Relaxed structures from a DFT study of CH3CH2CH2CH3 adsorbed on Ru(0001)

They can include metastable forms and reference structures, such as a clean host or a free molecule. Learned potentials proposed many of the starting structures, and made any amorphous part.

A slab (C4H10Ru64), relaxed in rev-vdW-DF2 with the first 32 atoms held:
78
Lattice="10.8425 0 0 -5.4212 9.3898 0 0 0 25" pbc="T T F"
Ru 0 1.565 6
Ru 2.711 1.565 6
Ru 5.421 1.565 6
Ru 8.132 1.565 6
Ru -1.355 3.912 6
Ru 1.355 3.912 6
Ru 4.066 3.912 6
Ru 6.777 3.912 6
Ru -2.711 6.26 6
Ru 0 6.26 6
Ru 2.711 6.26 6
Ru 5.421 6.26 6
Ru -4.066 8.607 6
Ru -1.355 8.607 6
Ru 1.355 8.607 6
Ru 4.066 8.607 6
Ru 1.355 0.783 8.138
Ru 4.066 0.783 8.138
Ru 6.777 0.783 8.138
Ru 9.487 0.783 8.138
Ru 0 3.13 8.138
Ru 2.711 3.13 8.138
Ru 5.421 3.13 8.138
Ru 8.132 3.13 8.138
Ru -1.355 5.477 8.138
Ru 1.355 5.477 8.138
Ru 4.066 5.477 8.138
Ru 6.777 5.477 8.138
Ru -2.711 7.825 8.138
Ru 0 7.825 8.138
Ru 2.711 7.825 8.138
Ru 5.421 7.825 8.138
Ru 0.007 1.561 10.269
Ru 2.717 1.56 10.271
Ru 5.426 1.561 10.269
Ru 8.14 1.562 10.269
Ru -1.348 3.909 10.268
Ru 1.362 3.908 10.267
Ru 4.073 3.909 10.268
Ru 6.783 3.909 10.27
Ru -2.704 6.257 10.271
Ru 0.005 6.256 10.268
Ru 2.719 6.256 10.267
Ru 5.428 6.256 10.273
Ru -4.059 8.603 10.271
Ru -1.35 8.603 10.272
Ru 1.363 8.602 10.269
Ru 4.073 8.603 10.27
Ru 1.361 0.792 12.339
Ru 4.074 0.785 12.332
Ru 6.78 0.781 12.332
Ru 9.48 0.787 12.327
Ru -0.001 3.134 12.33
Ru 2.716 3.134 12.332
Ru 5.419 3.123 12.332
Ru 8.139 3.123 12.33
Ru -1.343 5.473 12.329
Ru 1.359 5.475 12.333
Ru 4.058 5.47 12.33
Ru 6.779 5.466 12.34
Ru -2.695 7.824 12.34
Ru 0.006 7.822 12.332
Ru 2.709 7.823 12.332
Ru 5.414 7.826 12.34
H 5.498 7.897 14.625
H 6.621 5.57 14.727
H -2.865 7.725 14.732
H 1.423 0.662 14.813
C 0.775 0.295 15.639
H -0.189 0.818 15.558
H -2.683 5.382 15.609
C 7.195 5.909 15.621
C -3.483 7.419 15.616
C 6.039 8.175 15.572
H 5.37 7.818 16.375
H 6.617 5.567 16.495
H -2.894 7.745 16.491
H 1.264 0.605 16.576

A slab (C4H10Ru64), relaxed in rev-vdW-DF2 with the first 32 atoms held:
78
Lattice="10.8425 0 0 -5.4212 9.3898 0 0 0 25" pbc="T T F"
Ru 0 1.565 6
Ru 2.711 1.565 6
Ru 5.421 1.565 6
Ru 8.132 1.565 6
Ru -1.355 3.912 6
Ru 1.355 3.912 6
Ru 4.066 3.912 6
Ru 6.777 3.912 6
Ru -2.711 6.26 6
Ru 0 6.26 6
Ru 2.711 6.26 6
Ru 5.421 6.26 6
Ru -4.066 8.607 6
Ru -1.355 8.607 6
Ru 1.355 8.607 6
Ru 4.066 8.607 6
Ru 1.355 0.783 8.138
Ru 4.066 0.783 8.138
Ru 6.777 0.783 8.138
Ru 9.487 0.783 8.138
Ru 0 3.13 8.138
Ru 2.711 3.13 8.138
Ru 5.421 3.13 8.138
Ru 8.132 3.13 8.138
Ru -1.355 5.477 8.138
Ru 1.355 5.477 8.138
Ru 4.066 5.477 8.138
Ru 6.777 5.477 8.138
Ru -2.711 7.825 8.138
Ru 0 7.825 8.138
Ru 2.711 7.825 8.138
Ru 5.421 7.825 8.138
Ru 0.007 1.561 10.272
Ru 2.716 1.564 10.269
Ru 5.429 1.561 10.269
Ru 8.138 1.562 10.267
Ru -1.348 3.909 10.268
Ru 1.363 3.905 10.274
Ru 4.07 3.909 10.267
Ru 6.785 3.908 10.269
Ru -2.701 6.254 10.273
Ru 0.003 6.258 10.269
Ru 2.721 6.257 10.271
Ru 5.426 6.255 10.27
Ru -4.059 8.604 10.267
Ru -1.346 8.602 10.271
Ru 1.362 8.602 10.265
Ru 4.071 8.603 10.271
Ru 1.362 0.778 12.332
Ru 4.068 0.783 12.333
Ru 6.78 0.778 12.334
Ru 9.485 0.776 12.331
Ru -0.004 3.112 12.339
Ru 2.727 3.115 12.329
Ru 5.421 3.13 12.334
Ru 8.131 3.129 12.332
Ru -1.369 5.481 12.332
Ru 1.362 5.48 12.35
Ru 4.082 5.476 12.33
Ru 6.779 5.473 12.333
Ru -2.706 7.823 12.332
Ru -0.003 7.837 12.329
Ru 2.721 7.836 12.329
Ru 5.422 7.823 12.333
H 1.399 5.194 14.357
H 0.082 3.081 14.773
H -0.964 5.386 15.092
H 1.079 6.681 15.306
C 1.155 5.587 15.398
C -0.233 3.47 15.768
C -0.195 4.992 15.788
H 3.261 5.691 15.92
H -1.247 3.085 15.951
H 2.519 4.117 16.267
C 2.341 5.202 16.272
H 0.447 3.019 16.506
H -0.475 5.366 16.789
H 2.167 5.515 17.314

A slab (C4H10Ru64), relaxed in rev-vdW-DF2 with the first 32 atoms held:
78
Lattice="10.8425 0 0 -5.4212 9.3898 0 0 0 25" pbc="T T F"
Ru 0 1.565 6
Ru 2.711 1.565 6
Ru 5.421 1.565 6
Ru 8.132 1.565 6
Ru -1.355 3.912 6
Ru 1.355 3.912 6
Ru 4.066 3.912 6
Ru 6.777 3.912 6
Ru -2.711 6.26 6
Ru 0 6.26 6
Ru 2.711 6.26 6
Ru 5.421 6.26 6
Ru -4.066 8.607 6
Ru -1.355 8.607 6
Ru 1.355 8.607 6
Ru 4.066 8.607 6
Ru 1.355 0.783 8.138
Ru 4.066 0.783 8.138
Ru 6.777 0.783 8.138
Ru 9.487 0.783 8.138
Ru 0 3.13 8.138
Ru 2.711 3.13 8.138
Ru 5.421 3.13 8.138
Ru 8.132 3.13 8.138
Ru -1.355 5.477 8.138
Ru 1.355 5.477 8.138
Ru 4.066 5.477 8.138
Ru 6.777 5.477 8.138
Ru -2.711 7.825 8.138
Ru 0 7.825 8.138
Ru 2.711 7.825 8.138
Ru 5.421 7.825 8.138
Ru 0.006 1.561 10.271
Ru 2.717 1.561 10.27
Ru 5.429 1.559 10.27
Ru 8.139 1.56 10.272
Ru -1.348 3.907 10.268
Ru 1.362 3.908 10.268
Ru 4.072 3.91 10.269
Ru 6.785 3.91 10.268
Ru -2.705 6.258 10.268
Ru 0.007 6.256 10.267
Ru 2.718 6.257 10.269
Ru 5.428 6.257 10.27
Ru -4.06 8.603 10.273
Ru -1.349 8.603 10.269
Ru 1.363 8.604 10.271
Ru 4.073 8.604 10.271
Ru 1.367 0.785 12.338
Ru 4.074 0.779 12.331
Ru 6.771 0.785 12.33
Ru 9.485 0.792 12.341
Ru 0.001 3.141 12.329
Ru 2.716 3.135 12.33
Ru 5.424 3.129 12.332
Ru 8.133 3.133 12.331
Ru -1.352 5.477 12.333
Ru 1.354 5.47 12.331
Ru 4.068 5.465 12.327
Ru 6.781 5.474 12.332
Ru -2.701 7.819 12.331
Ru -0.004 7.824 12.332
Ru 2.703 7.819 12.34
Ru 5.428 7.813 12.339
H 9.617 0.726 14.658
H 5.291 7.883 14.688
H 1.318 0.637 14.776
H 2.746 7.973 14.756
C 10.152 0.378 15.583
C 0.697 0.996 15.628
H 0.667 2.094 15.572
H 3.381 6.531 15.591
C 3.351 7.629 15.627
C 4.739 8.246 15.597
H 9.53 0.76 16.413
H 5.343 7.88 16.446
H 1.237 0.705 16.543
H 2.792 7.937 16.525

A slab (C4H10Ru64), relaxed in rev-vdW-DF2 with the first 32 atoms held:
78
Lattice="10.8425 0 0 -5.4212 9.3898 0 0 0 25" pbc="T T F"
Ru 0 1.565 6
Ru 2.711 1.565 6
Ru 5.421 1.565 6
Ru 8.132 1.565 6
Ru -1.355 3.912 6
Ru 1.355 3.912 6
Ru 4.066 3.912 6
Ru 6.777 3.912 6
Ru -2.711 6.26 6
Ru 0 6.26 6
Ru 2.711 6.26 6
Ru 5.421 6.26 6
Ru -4.066 8.607 6
Ru -1.355 8.607 6
Ru 1.355 8.607 6
Ru 4.066 8.607 6
Ru 1.355 0.783 8.138
Ru 4.066 0.783 8.138
Ru 6.777 0.783 8.138
Ru 9.487 0.783 8.138
Ru 0 3.13 8.138
Ru 2.711 3.13 8.138
Ru 5.421 3.13 8.138
Ru 8.132 3.13 8.138
Ru -1.355 5.477 8.138
Ru 1.355 5.477 8.138
Ru 4.066 5.477 8.138
Ru 6.777 5.477 8.138
Ru -2.711 7.825 8.138
Ru 0 7.825 8.138
Ru 2.711 7.825 8.138
Ru 5.421 7.825 8.138
Ru 0.006 1.56 10.268
Ru 2.718 1.561 10.273
Ru 5.427 1.56 10.267
Ru 8.141 1.56 10.273
Ru -1.347 3.908 10.269
Ru 1.361 3.908 10.267
Ru 4.072 3.91 10.271
Ru 6.783 3.911 10.269
Ru -2.705 6.258 10.267
Ru 0.007 6.255 10.269
Ru 2.718 6.257 10.265
Ru 5.429 6.253 10.271
Ru -4.056 8.604 10.274
Ru -1.352 8.603 10.269
Ru 1.364 8.602 10.27
Ru 4.069 8.606 10.269
Ru 1.366 0.793 12.342
Ru 4.074 0.779 12.331
Ru 6.78 0.779 12.332
Ru 9.476 0.792 12.331
Ru -0.001 3.132 12.331
Ru 2.715 3.136 12.331
Ru 5.423 3.13 12.333
Ru 8.137 3.13 12.333
Ru -1.355 5.478 12.333
Ru 1.361 5.476 12.334
Ru 4.061 5.464 12.33
Ru 6.785 5.466 12.331
Ru -2.69 7.817 12.329
Ru 0.001 7.823 12.332
Ru 2.701 7.823 12.329
Ru 5.42 7.818 12.348
H 5.581 7.918 14.378
H 1.442 0.708 14.697
H 9.821 0.473 15.322
H 4.303 7.439 15.517
C 5.296 7.915 15.477
C 1.074 0.77 15.749
H 6.314 6.029 15.825
C 5.2 9.375 15.91
H 0.936 1.838 15.97
H -3.489 7.45 16.044
C 6.334 7.065 16.194
H 1.887 0.384 16.38
H 10.291 0.022 16.964
H 6.132 7.044 17.277
